Relaxed crystal structures

Y2Ga7 (P-3m1), relaxed in r2SCAN:
{"group": "P-3m1", "cell": {"a": 5.904, "c": 5.631}, "sites": [["Y", "2d", "1/3", "2/3", 0.1429], ["Ga", "1a", 0, 0, 0], ["Ga", "6i", 0.1807, 0.8193, 0.6662]]}

Sc5Al (Cmcm), relaxed in r2SCAN:
{"group": "Cmcm", "cell": {"a": 19.433, "b": 10.997, "c": 5.141}, "sites": [["Al", "8g", 0.3333, 0.1657, 0.25], ["Sc", "4c", 0, 0.1556, 0.25], ["Sc", "4c", 0, 0.664, 0.25], ["Sc", "8g", 0.1722, 0.1715, 0.25], ["Sc", "8g", 0.0876, 0.413, 0.25], ["Sc", "8g", 0.2454, 0.4173, 0.25], ["Sc", "8g", 0.4115, 0.4112, 0.25]]}

V8Co (I4/mmm), relaxed in r2SCAN:
{"group": "I4/mmm", "cell": {"a": 8.797, "c": 2.989}, "sites": [["V", "8h", 0.3349, 0.3349, 0], ["V", "8i", 0.3315, 0, 0], ["Co", "2a", 0, 0, 0]]}
